Relaxed structures from a DFT study of P on Si's site next to interstitial H in Si3N4 (P63/m)

They can include metastable forms and reference structures, such as a clean host or a free molecule. Learned potentials proposed many of the starting structures, and made any amorphous part.

A periodic cell (HN96PSi71, charge +1, net moment 1 μB), relaxed in HSE06:
169
Lattice="0 -13.173 0 11.4082 -6.5865 0 -3.8027 6.5865 11.6245" pbc="T T T"
Si 3.62 -4.014 0.615
N 8.618 -15.346 0.732
Si 5.48 -14.648 0.711
Si 10.033 -14.329 0.732
N 5.221 -12.96 0.729
N 1.372 -11.219 0.727
N 8.988 -11.197 0.741
Si -0.215 -10.503 0.725
N -0.001 -8.79 0.727
N 4.821 -8.759 0.726
N 7.6 -8.778 0.741
Si 1.59 -8.112 0.719
Si 9.191 -8.104 0.728
Si 6.22 -7.734 0.728
N 1.403 -6.388 0.706
N 9.005 -6.379 0.725
N 5.215 -4.605 0.679
N 1.007 -2.172 0.723
Si 2.344 -1.109 0.708
Si 7.4 -10.496 0.75
N 3.807 -2.202 0.83
H 3.793 -2.259 1.887
N 2.849 -4.474 2.033
N 10.37 -17.579 2.173
Si 7.821 -15.857 2.185
N 6.219 -15.152 2.183
N 2.405 -13.39 2.181
N 10.005 -13.377 2.183
Si 5.185 -12.016 2.193
Si 9.828 -11.652 2.189
Si 2.213 -11.647 2.179
N 3.805 -10.981 2.179
N 6.591 -11.009 2.197
Si 4.012 -9.259 2.178
N 2.425 -8.56 2.174
N 10.026 -8.556 2.179
N 6.164 -6.777 2.184
Si 1.401 -5.431 2.159
Si 8.965 -5.432 2.178
Si 5.97 -5.056 2.176
N 0.017 -4.391 2.18
N 7.57 -4.392 2.197
Si 0.193 -2.678 2.181
N 8.619 -15.344 3.633
Si 10.03 -14.326 3.634
N 5.188 -12.994 3.636
N 1.365 -11.217 3.625
N 8.992 -11.192 3.639
Si -0.219 -10.495 3.622
Si 7.4 -10.496 3.644
N 0.004 -8.777 3.631
N 4.817 -8.765 3.631
N 7.595 -8.776 3.635
Si 1.599 -8.097 3.63
Si 9.188 -8.106 3.633
Si 6.212 -7.735 3.635
N 1.454 -6.36 3.631
N 8.998 -6.382 3.627
N 5.055 -4.595 3.636
N 3.768 -2.275 3.581
N 0.993 -2.162 3.632
Si 2.382 -1.157 3.644
Si 5.401 -14.712 3.65
P 3.448 -3.975 3.661
Si 5.184 -12.023 5.09
Si 2.215 -11.655 5.074
N 3.805 -10.982 5.077
N 6.59 -11.008 5.087
Si 4.013 -9.262 5.085
N 2.427 -8.558 5.085
N -1.401 -6.789 5.085
N 6.166 -6.776 5.083
Si 1.407 -5.424 5.101
Si 8.966 -5.431 5.075
Si -1.577 -5.063 5.088
Si 5.971 -5.051 5.1
N 0.02 -4.389 5.086
N 7.574 -4.392 5.063
Si 0.2 -2.672 5.093
Si 7.815 -2.68 5.086
N -1.381 -1.971 5.084
N 6.219 -1.986 5.091
N 2.412 -0.215 5.082
N -1.037 2.181 5.069
N 2.859 -4.457 5.223
N 8.623 -15.347 6.533
N 5.219 -12.969 6.54
N 1.376 -11.211 6.52
N 8.989 -11.198 6.538
Si -0.208 -10.501 6.51
Si 7.399 -10.498 6.538
N 0.003 -8.785 6.543
N 4.821 -8.76 6.537
N 7.599 -8.779 6.532
Si 1.594 -8.105 6.538
Si 9.191 -8.106 6.535
Si -1.376 -7.742 6.533
Si 6.22 -7.733 6.538
N 9.006 -6.379 6.527
N 1.021 -2.173 6.537
N 3.811 -2.19 6.544
Si 2.425 -1.16 6.544
N 1.412 -6.381 6.551
N 5.209 -4.594 6.581
Si 3.632 -3.905 6.633
Si 5.399 -1.516 6.552
Si 5.192 -12.017 7.991
N 3.811 -10.978 7.98
N 6.594 -10.999 7.991
Si 4.019 -9.262 7.989
N 2.429 -8.56 7.992
N -1.402 -6.795 7.989
N 6.202 -6.791 7.997
Si 1.391 -5.428 8.002
Si -1.583 -5.065 7.988
Si 6.038 -5.066 8.018
N 0.008 -4.39 7.995
N 7.625 -4.388 8.001
Si 0.212 -2.673 7.991
Si 7.822 -2.673 7.99
N -1.374 -1.971 7.984
N 6.238 -1.969 7.997
N 2.401 -0.207 7.988
Si -2.413 1.151 7.979
Si 2.223 1.517 7.97
N -1.009 2.173 7.959
N 2.793 -4.408 8.052
Si 7.4 -10.499 9.442
N 4.826 -8.759 9.443
N 7.609 -8.785 9.445
Si 1.599 -8.099 9.437
Si -1.379 -7.744 9.434
Si 6.232 -7.741 9.447
N -2.422 -4.619 9.442
N 1.02 -2.171 9.443
Si -2.209 -1.526 9.437
Si 5.399 -1.518 9.447
Si 2.427 -1.159 9.441
N -2.393 0.198 9.428
N 5.219 0.205 9.441
N 1.394 1.975 9.421
Si -0.192 2.67 9.39
N -2.781 4.415 9.445
N 0.008 -8.783 9.49
N 1.412 -6.38 9.456
N 5.193 -4.612 9.465
Si 3.607 -3.911 9.486
N 3.81 -2.196 9.454
N -1.017 2.169 10.816
Si 5.198 -12.024 10.893
N 3.824 -10.978 10.885
N 6.596 -11.003 10.894
Si 4.034 -9.268 10.893
N 2.437 -8.56 10.891
N -1.397 -6.789 10.889
N 6.199 -6.795 10.904
Si 1.388 -5.418 10.898
Si -1.586 -5.051 10.893
Si 6.019 -5.07 10.915
N 0.006 -4.387 10.902
N 2.793 -4.411 10.927
N 7.611 -4.392 10.902
Si 0.214 -2.668 10.896
Si 7.807 -2.679 10.888
N -1.376 -1.978 10.892
N 6.231 -1.966 10.902
N 2.4 -0.208 10.892
Si -2.429 1.143 10.876
Si 2.246 1.512 10.862

A periodic cell (HN96PSi71, charge +1, net moment 1 μB), relaxed in HSE06:
169
Lattice="0 -13.173 0 11.4082 -6.5865 0 -3.8027 6.5865 11.6245" pbc="T T T"
N 8.659 -15.371 0.723
Si 10.062 -14.313 0.724
P 6.444 -14.097 0.713
N 5.271 -12.939 0.723
N 1.364 -11.205 0.724
N 8.972 -11.206 0.723
Si -0.216 -10.5 0.724
Si 7.398 -10.483 0.722
N 0.006 -8.788 0.725
N 4.822 -8.758 0.723
N 7.604 -8.775 0.719
Si 1.594 -8.106 0.726
Si 9.199 -8.112 0.718
Si 6.224 -7.739 0.721
N 1.38 -6.389 0.724
N 9.019 -6.385 0.721
N 5.174 -4.615 0.725
Si 3.558 -3.978 0.722
N 3.639 -2.282 0.731
N 0.954 -2.155 0.714
Si 2.363 -1.161 0.72
H 4.459 -15.157 1.219
N 6.358 -15 2.12
N 10.377 -17.576 2.178
Si 7.905 -15.903 2.2
N 2.402 -13.374 2.166
N 9.992 -13.38 2.179
Si 5.175 -11.956 2.21
Si 2.199 -11.654 2.174
Si 9.812 -11.65 2.179
N 3.791 -10.966 2.158
N 6.593 -10.984 2.181
Si 4.009 -9.242 2.176
N 10.021 -8.564 2.179
N 2.428 -8.548 2.183
N 6.195 -6.795 2.176
Si 1.364 -5.452 2.187
Si 8.993 -5.449 2.179
Si 6.004 -5.078 2.171
N 2.79 -4.483 2.193
N -0.005 -4.396 2.179
N 7.602 -4.405 2.174
Si 0.197 -2.68 2.175
N 8.666 -15.373 3.642
Si 5.405 -14.653 3.607
Si 10.052 -14.323 3.64
N 5.21 -12.943 3.621
N 1.373 -11.206 3.628
N 8.98 -11.205 3.634
Si -0.211 -10.5 3.635
Si 7.404 -10.489 3.64
N 0.009 -8.788 3.633
N 4.821 -8.761 3.629
N 7.605 -8.777 3.634
Si 1.596 -8.11 3.645
Si 9.198 -8.108 3.633
Si 6.225 -7.74 3.632
N 1.386 -6.393 3.643
N 9.019 -6.382 3.633
N 5.198 -4.593 3.623
Si 3.597 -3.923 3.62
N 1.031 -2.182 3.62
N 3.834 -2.196 3.578
Si 2.432 -1.158 3.613
N 6.249 -1.952 5.046
Si 5.186 -12.006 5.092
Si 2.213 -11.657 5.08
N 3.804 -10.975 5.076
N 6.59 -10.993 5.085
Si 4.015 -9.258 5.085
N 2.431 -8.557 5.1
N -1.403 -6.79 5.089
N 6.195 -6.787 5.079
Si 1.383 -5.433 5.085
Si 8.993 -5.432 5.087
Si -1.586 -5.064 5.087
Si 6.022 -5.061 5.081
N 0.006 -4.389 5.086
N 2.791 -4.411 5.075
N 7.613 -4.388 5.081
Si 0.219 -2.673 5.079
Si 7.832 -2.676 5.088
N -1.368 -1.97 5.081
N 2.406 -0.21 5.07
N -1.013 2.175 5.088
N 8.631 -15.344 6.537
N 5.216 -12.968 6.529
N 1.381 -11.203 6.535
N 8.984 -11.204 6.539
Si -0.205 -10.499 6.541
Si 7.401 -10.495 6.539
N 4.824 -8.758 6.534
N 7.61 -8.779 6.536
Si 9.203 -8.105 6.534
Si -1.372 -7.739 6.543
Si 6.229 -7.737 6.533
N 1.416 -6.381 6.541
N 9.019 -6.38 6.536
N 5.185 -4.608 6.53
Si 3.598 -3.909 6.527
N 1.027 -2.175 6.533
N 3.811 -2.193 6.513
Si 5.403 -1.52 6.516
Si 2.428 -1.153 6.529
N 0.008 -8.782 6.552
Si 1.599 -8.106 6.559
Si 5.188 -12.018 7.983
N 3.808 -10.976 7.985
N 6.591 -10.999 7.987
Si 4.023 -9.261 7.985
N 2.44 -8.541 8.033
N -1.398 -6.793 7.998
N 6.198 -6.787 7.985
Si 1.383 -5.421 7.979
Si -1.59 -5.067 7.992
Si 6.019 -5.061 7.984
N 0.002 -4.388 7.995
N 2.787 -4.406 7.981
N 7.61 -4.387 7.987
Si 0.214 -2.671 7.985
Si 7.822 -2.673 7.987
N -1.368 -1.968 7.987
N 6.234 -1.97 7.973
N 2.394 -0.202 7.985
Si -2.419 1.156 7.989
Si 2.216 1.523 7.988
N -1.012 2.177 7.995
Si 7.393 -10.496 9.438
N 4.87 -8.791 9.425
N 7.617 -8.784 9.444
Si 6.249 -7.735 9.432
N -2.43 -4.615 9.443
N 5.175 -4.616 9.437
Si 3.598 -3.903 9.428
N 1.019 -2.176 9.442
N 3.799 -2.191 9.426
Si -2.205 -1.52 9.437
Si 5.391 -1.522 9.425
Si 2.42 -1.152 9.435
N -2.412 0.199 9.435
N 5.214 0.204 9.434
N 1.39 1.992 9.447
N -2.778 4.409 9.443
N 0.02 -8.779 9.48
Si 1.59 -8.073 9.481
Si -1.375 -7.741 9.453
N 1.404 -6.358 9.451
Si -0.209 2.674 9.45
Si 5.189 -12.035 10.889
N 3.8 -10.99 10.893
N 6.575 -10.989 10.894
Si 4.105 -9.314 10.867
N 2.567 -8.412 10.944
N -1.415 -6.787 10.9
N 6.187 -6.793 10.893
Si 1.368 -5.37 10.859
Si -1.608 -5.068 10.896
Si 6.006 -5.064 10.891
N -0.015 -4.379 10.914
N 2.788 -4.398 10.888
N 7.595 -4.394 10.89
Si 0.207 -2.656 10.896
Si 7.796 -2.677 10.884
N -1.374 -1.961 10.897
N 6.212 -1.978 10.879
N 2.391 -0.206 10.892
Si -2.442 1.141 10.889
Si 2.201 1.513 10.899
N -1.026 2.134 10.883

A periodic cell (HN96PSi71), relaxed in HSE06:
169
Lattice="0 -13.173 0 11.4082 -6.5865 0 -3.8027 6.5865 11.6245" pbc="T T T"
N 8.709 -15.452 0.726
H 4.577 -15.099 0.729
Si 10.045 -14.333 0.727
P 6.643 -13.895 0.725
N 5.207 -12.936 0.725
N 1.36 -11.2 0.726
N 8.986 -11.182 0.726
Si -0.225 -10.498 0.726
Si 7.395 -10.494 0.724
N 0.01 -8.787 0.728
N 4.818 -8.753 0.728
N 7.604 -8.78 0.722
Si 1.592 -8.104 0.732
Si 9.198 -8.113 0.719
Si 6.225 -7.741 0.725
N 1.382 -6.386 0.73
N 9.013 -6.386 0.723
N 5.167 -4.626 0.725
Si 3.56 -3.97 0.727
N 3.639 -2.28 0.727
N 0.968 -2.163 0.724
Si 2.378 -1.156 0.725
N 6.383 -14.974 2.113
N 10.386 -17.592 2.184
Si 7.879 -15.887 2.194
N 2.379 -13.369 2.174
N 9.99 -13.386 2.18
Si 5.153 -11.966 2.185
Si 2.191 -11.65 2.178
Si 9.809 -11.656 2.178
N 3.777 -10.955 2.168
N 6.58 -10.98 2.181
Si 4.006 -9.241 2.181
N 10.024 -8.559 2.182
N 2.428 -8.539 2.189
N 6.194 -6.795 2.18
Si 1.364 -5.448 2.191
Si 8.986 -5.444 2.181
Si 6.004 -5.073 2.174
N 2.782 -4.467 2.194
N -0.008 -4.397 2.187
N 7.597 -4.405 2.185
Si 0.2 -2.68 2.181
N 8.68 -15.394 3.646
Si 5.424 -14.655 3.552
Si 10.045 -14.331 3.639
N 5.194 -12.939 3.613
N 1.371 -11.2 3.636
N 8.976 -11.208 3.634
Si -0.215 -10.5 3.638
Si 7.396 -10.494 3.635
N 0.011 -8.788 3.638
N 4.818 -8.758 3.636
N 7.604 -8.78 3.638
Si 9.196 -8.107 3.635
Si 6.224 -7.74 3.635
N 1.389 -6.39 3.648
N 9.014 -6.383 3.637
N 5.188 -4.603 3.627
Si 3.596 -3.908 3.621
N 1.032 -2.183 3.627
N 3.836 -2.191 3.59
Si 2.44 -1.157 3.616
Si 1.595 -8.108 3.652
N 6.247 -1.948 5.033
Si 5.181 -12.012 5.08
Si 2.212 -11.655 5.083
N 3.801 -10.973 5.081
N 6.586 -10.995 5.084
Si 4.013 -9.258 5.091
N 2.43 -8.553 5.109
N -1.404 -6.793 5.089
N 6.195 -6.788 5.085
Si 1.383 -5.432 5.092
Si 8.988 -5.431 5.089
Si -1.588 -5.067 5.086
Si 6.018 -5.062 5.083
N 0.003 -4.39 5.09
N 2.788 -4.408 5.079
N 7.608 -4.389 5.089
Si 0.219 -2.674 5.082
Si 7.826 -2.673 5.082
N -1.369 -1.97 5.084
N 2.401 -0.208 5.075
N -1.014 2.171 5.094
N 8.629 -15.346 6.538
N 5.213 -12.968 6.525
N 1.379 -11.204 6.539
N 8.982 -11.206 6.539
Si -0.207 -10.499 6.546
Si 7.398 -10.499 6.537
N 4.824 -8.76 6.54
N 7.608 -8.781 6.538
Si 9.201 -8.105 6.538
Si -1.374 -7.742 6.545
Si 6.227 -7.74 6.538
N 1.414 -6.379 6.549
N 9.017 -6.38 6.54
N 5.181 -4.613 6.536
Si 3.595 -3.909 6.532
N 1.026 -2.174 6.537
N 3.811 -2.194 6.519
Si 5.405 -1.52 6.502
Si 2.43 -1.153 6.531
N 0.008 -8.783 6.557
Si 1.6 -8.105 6.574
Si 5.185 -12.021 7.98
N 3.806 -10.977 7.983
N 6.59 -11.005 7.985
Si 4.022 -9.261 7.995
N 2.443 -8.535 8.043
N -1.399 -6.795 8
N 6.197 -6.79 7.991
Si 1.38 -5.424 7.994
Si -1.59 -5.069 7.994
Si 6.016 -5.064 7.99
N -0.001 -4.386 7.994
N 2.785 -4.406 7.986
N 7.607 -4.388 7.991
Si 0.214 -2.672 7.988
Si 7.823 -2.672 7.989
N -1.37 -1.967 7.99
N 6.235 -1.968 7.969
N 2.395 -0.204 7.987
Si -2.421 1.157 7.993
Si 2.215 1.522 7.992
N -1.014 2.179 8
Si 7.39 -10.5 9.44
N 4.877 -8.809 9.43
N 7.616 -8.787 9.445
Si 6.242 -7.744 9.44
N -2.432 -4.614 9.441
N 5.173 -4.619 9.443
Si 3.593 -3.907 9.437
N 1.018 -2.172 9.444
N 3.802 -2.194 9.429
Si -2.208 -1.521 9.441
Si 5.393 -1.522 9.424
Si 2.423 -1.154 9.439
N -2.416 0.197 9.436
N 5.211 0.202 9.433
N 1.385 1.982 9.448
N -2.772 4.405 9.445
N 0.033 -8.777 9.488
Si 1.62 -8.068 9.524
Si -1.364 -7.744 9.459
N 1.393 -6.352 9.46
Si -0.206 2.678 9.457
Si 5.183 -12.031 10.89
N 3.794 -10.992 10.888
N 6.583 -11.006 10.892
Si 4.076 -9.301 10.882
N -1.423 -6.783 10.901
N 6.186 -6.799 10.899
Si 1.351 -5.38 10.889
Si -1.611 -5.064 10.898
Si 6.006 -5.069 10.899
N -0.026 -4.369 10.908
N 2.777 -4.392 10.891
N 7.597 -4.396 10.892
Si 0.204 -2.654 10.899
Si 7.805 -2.679 10.891
N -1.374 -1.952 10.9
N 6.22 -1.973 10.88
N 2.392 -0.209 10.895
Si -2.439 1.14 10.892
Si 2.201 1.513 10.901
N -1.021 2.12 10.885
N 2.58 -8.388 10.962

A periodic cell (HN96PSi71, charge -1, net moment 1 μB), relaxed in HSE06:
169
Lattice="0 -13.173 0 11.4082 -6.5865 0 -3.8027 6.5865 11.6245" pbc="T T T"
H 4.619 -15.123 0.464
N 8.691 -15.457 0.722
Si 10.024 -14.35 0.724
N 1.37 -11.199 0.727
N 8.976 -11.178 0.732
Si -0.217 -10.499 0.726
Si 7.382 -10.477 0.735
N 0.009 -8.787 0.726
N 7.606 -8.768 0.723
N 4.818 -8.75 0.727
Si 1.591 -8.102 0.724
Si 9.202 -8.113 0.728
Si 6.223 -7.732 0.722
N 1.388 -6.383 0.726
N 9.034 -6.391 0.733
N 5.162 -4.649 0.727
Si 3.575 -3.954 0.719
N 3.686 -2.268 0.71
N 0.986 -2.165 0.731
Si 2.41 -1.161 0.723
N 5.208 -12.89 0.774
P 6.739 -13.657 1.09
N 10.391 -17.592 2.184
Si 7.87 -15.894 2.187
N 6.383 -14.985 2.185
N 2.382 -13.37 2.175
N 9.994 -13.389 2.178
Si 5.159 -11.941 2.215
Si 9.801 -11.66 2.179
Si 2.196 -11.649 2.183
N 3.768 -10.937 2.203
N 6.542 -10.882 2.204
Si 4.009 -9.233 2.185
N 10.028 -8.561 2.19
N 2.43 -8.527 2.179
N 6.197 -6.796 2.183
Si 1.366 -5.438 2.183
Si 8.99 -5.442 2.181
Si 6.002 -5.075 2.172
N -0.013 -4.395 2.185
N 2.777 -4.441 2.187
N 7.596 -4.414 2.194
Si 0.205 -2.678 2.183
N 8.684 -15.406 3.65
Si 5.42 -14.649 3.591
Si 10.04 -14.335 3.635
N 5.183 -12.93 3.645
N 1.366 -11.204 3.639
N 8.966 -11.205 3.634
Si -0.216 -10.497 3.638
Si 7.391 -10.473 3.647
N 0.012 -8.784 3.629
N 4.816 -8.742 3.641
Si 1.594 -8.099 3.634
Si 9.203 -8.1 3.641
Si 6.226 -7.734 3.639
N 1.391 -6.38 3.64
N 9.022 -6.378 3.639
N 5.183 -4.605 3.629
Si 3.595 -3.901 3.621
N 1.033 -2.18 3.631
N 3.832 -2.186 3.609
Si 2.441 -1.152 3.619
N 7.613 -8.763 3.658
Si 5.177 -12.005 5.101
Si 2.209 -11.652 5.087
N 3.797 -10.966 5.097
N 6.584 -10.985 5.097
Si 4.01 -9.25 5.092
N 2.428 -8.546 5.082
N -1.413 -6.792 5.085
N 6.197 -6.784 5.091
Si 1.379 -5.426 5.087
Si 8.986 -5.428 5.09
Si -1.595 -5.066 5.085
Si 6.015 -5.06 5.086
N -0.003 -4.386 5.084
N 2.786 -4.404 5.079
N 7.605 -4.388 5.094
Si 0.22 -2.673 5.085
Si 7.824 -2.672 5.085
N -1.365 -1.965 5.09
N 6.243 -1.95 5.066
N 2.398 -0.207 5.08
N -1.017 2.172 5.092
N 8.625 -15.348 6.543
N 5.213 -12.966 6.543
N 1.371 -11.21 6.539
N 8.983 -11.201 6.54
Si -0.21 -10.497 6.543
Si 7.396 -10.496 6.547
N 0 -8.781 6.529
N 4.826 -8.761 6.538
N 7.61 -8.78 6.547
Si 1.594 -8.101 6.541
Si 9.201 -8.106 6.541
Si -1.379 -7.742 6.542
Si 6.224 -7.741 6.543
N 1.404 -6.374 6.536
N 9.013 -6.382 6.538
N 5.177 -4.616 6.54
Si 3.591 -3.911 6.537
N 1.027 -2.178 6.539
N 3.81 -2.196 6.528
Si 5.403 -1.519 6.524
Si 2.43 -1.155 6.534
Si 5.182 -12.018 7.998
N 3.802 -10.979 7.991
N 6.594 -11.008 7.994
Si 4.008 -9.254 7.999
N 2.431 -8.542 7.97
N -1.41 -6.794 7.994
N 6.199 -6.792 7.995
Si 1.382 -5.443 8.003
Si -1.588 -5.07 7.994
Si 6.013 -5.069 7.995
N 0.003 -4.393 7.992
N 2.783 -4.411 7.989
N 7.604 -4.391 7.993
Si 0.218 -2.679 7.992
Si 7.819 -2.675 7.995
N -1.365 -1.968 7.991
N 6.231 -1.976 7.983
N 2.401 -0.21 7.987
Si -2.424 1.154 7.992
Si 2.211 1.518 7.994
N -1.022 2.172 7.99
Si 7.395 -10.501 9.447
N 0.005 -8.791 9.433
N 4.873 -8.811 9.429
N 7.618 -8.787 9.449
Si -1.364 -7.752 9.45
Si 6.228 -7.755 9.445
N -2.423 -4.612 9.443
N 5.173 -4.621 9.447
Si 3.589 -3.913 9.445
N 1.021 -2.178 9.446
N 3.802 -2.198 9.437
Si -2.206 -1.524 9.443
Si 5.394 -1.527 9.438
Si 2.424 -1.152 9.445
N -2.413 0.196 9.436
N 5.224 0.195 9.442
N 1.364 1.941 9.437
Si -0.209 2.671 9.448
N -2.783 4.408 9.449
Si 1.629 -8.133 9.49
N 1.404 -6.383 9.453
N 2.463 -8.646 10.817
Si 5.195 -12.034 10.899
N 3.821 -11.017 10.901
N 6.603 -11.021 10.896
Si 3.987 -9.287 10.873
N -1.416 -6.79 10.897
N 6.183 -6.802 10.903
Si 1.369 -5.429 10.899
Si -1.597 -5.069 10.9
Si 6.001 -5.074 10.905
N -0.009 -4.387 10.907
N 2.779 -4.401 10.9
N 7.594 -4.398 10.897
Si 0.212 -2.672 10.901
Si 7.811 -2.68 10.899
N -1.369 -1.96 10.898
N 6.224 -1.978 10.893
N 2.394 -0.204 10.894
Si -2.436 1.143 10.89
Si 2.216 1.536 10.896
N -1.023 2.125 10.883
